Relaxed structures: Pm-3m NiAl(110) on P4/nmm ThOTe(001)

3 cells of NiAl(110) on 2 of ThOTe(001), with [1-10] along [100]; the film is strained by +2.2% and −3.6% in the plane and +1.5% along its normal. The learned potential PET-MAD placed the film on the substrate, for up to three pairs of terminations. DFT then relaxed up to 6 Å on each side of the interface, with the rest of the substrate held and the rest of the film rigid, and the same atoms of each slab alone.

The interface (18 Al, 18 Ni, 12 O, 12 Te and 12 Th atoms), relaxed in r2SCAN+rVV10:
72
Lattice="4.1307 0 0 0 8.2614 0 0 0 48" pbc="T T F"
Te 2.063 0 7.213
Te 2.063 4.131 7.213
Th 4.127 2.065 8.765
Th 4.127 6.196 8.765
O 0 -0.001 10.006
O 2.065 2.066 10.007
O 0 4.13 10.006
O 2.065 6.196 10.007
Th 2.063 0.001 11.274
Th 2.063 4.132 11.274
Te 0 2.065 12.742
Te 0 6.196 12.742
Te 2.065 0 14.87
Te 2.065 4.131 14.87
Th 0 2.065 16.358
Th 0 6.196 16.358
O 0 0 17.639
O 2.065 2.065 17.639
O 0 4.131 17.639
O 2.065 6.196 17.639
Th 2.065 0 18.92
Th 2.065 4.131 18.92
Te 0 2.065 20.408
Te 0 6.196 20.408
Te 2.065 0 22.536
Te 2.065 4.131 22.536
Th 4.126 2.065 23.985
Th 4.125 6.195 23.999
O 4.123 0.025 25.301
O 2.065 2.065 25.323
O 4.123 4.104 25.3
O 2.054 6.195 25.29
Th 2.056 0.006 26.549
Th 2.055 4.122 26.549
Te 4.089 6.194 28.016
Te 0.056 2.063 28.187
Ni 0.521 0.707 30.473
Ni 0.52 3.396 30.473
Al 2.547 4.784 30.546
Ni 0.471 6.183 30.472
Al 2.547 7.58 30.547
Al 2.56 2.051 30.633
Al 0.553 2.051 32.547
Al 0.548 4.804 32.518
Ni 2.626 6.182 32.542
Al 0.548 7.559 32.518
Ni 2.636 0.669 32.612
Ni 2.635 3.433 32.61
Ni 0.56 0.673 34.601
Al 2.623 2.051 34.623
Ni 0.56 3.429 34.601
Al 2.622 4.815 34.607
Ni 0.557 6.181 34.596
Al 2.622 7.548 34.607
Al 0.54 2.051 36.645
Al 0.54 4.805 36.645
Al 0.54 7.559 36.645
Ni 2.605 0.674 36.655
Ni 2.605 3.428 36.655
Ni 2.605 6.181 36.655
Ni 0.545 0.673 38.653
Al 2.61 2.051 38.704
Ni 0.545 3.427 38.653
Al 2.61 4.805 38.704
Ni 0.545 6.181 38.653
Al 2.61 7.559 38.704
Ni 2.61 0.674 40.663
Ni 2.61 3.428 40.663
Ni 2.61 6.182 40.663
Al 0.544 2.052 40.793
Al 0.544 4.806 40.793
Al 0.544 7.56 40.793

The strained slab of Pm-3m NiAl(110) alone (18 Al and 18 Ni atoms), relaxed in r2SCAN+rVV10:
36
Lattice="4.1307 0 0 0 8.2614 0 0 0 24" pbc="T T F"
Al 2.608 2.048 6.795
Al 2.608 4.802 6.795
Al 2.608 7.556 6.795
Ni 0.542 0.671 6.986
Ni 0.543 3.425 6.986
Ni 0.542 6.179 6.986
Ni 2.609 0.671 8.925
Al 0.544 2.048 8.934
Ni 2.609 3.425 8.925
Al 0.544 4.802 8.934
Ni 2.609 6.179 8.925
Al 0.544 7.556 8.934
Ni 0.546 0.671 10.969
Al 2.611 2.048 10.976
Ni 0.546 3.425 10.969
Al 2.611 4.802 10.976
Ni 0.546 6.179 10.969
Al 2.611 7.556 10.976
Ni 2.613 0.671 13.026
Al 0.548 2.048 13.017
Ni 2.613 3.425 13.026
Al 0.548 4.802 13.017
Ni 2.613 6.179 13.026
Al 0.548 7.556 13.017
Ni 0.552 0.671 15.025
Ni 0.552 3.425 15.025
Ni 0.552 6.178 15.025
Al 2.618 2.048 15.075
Al 2.618 4.802 15.075
Al 2.618 7.556 15.075
Ni 2.617 0.671 17.034
Ni 2.617 3.425 17.034
Ni 2.617 6.179 17.034
Al 0.552 2.049 17.164
Al 0.552 4.803 17.164
Al 0.552 7.557 17.164
